Relaxed crystal structures

Zr2CoAs2 (P63/mmc), relaxed in r2SCAN:
{"group": "P6_3/mmc", "cell": {"a": 3.99, "c": 12.648}, "sites": [["Zr", "4f", "1/3", "2/3", 0.1158], ["Co", "2b", 0, 0, 0.25], ["As", "2a", 0, 0, 0], ["As", "2d", "1/3", "2/3", 0.75]]}

ZrAs2 (I4/mmm), relaxed in r2SCAN:
{"group": "I4/mmm", "cell": {"a": 3.747, "c": 16.599}, "sites": [["Zr", "4e", 0, 0, 0.1378], ["As", "4e", 0, 0, 0.3075], ["As", "4c", 0, 0.5, 0]]}

ZrAs (P63/mmc), relaxed in r2SCAN:
{"group": "P6_3/mmc", "cell": {"a": 3.851, "c": 19.119}, "sites": [["Zr", "2a", 0, 0, 0], ["Zr", "4f", "1/3", "2/3", 0.8377], ["As", "2b", 0, 0, 0.25], ["As", "4f", "1/3", "2/3", 0.0821]]}
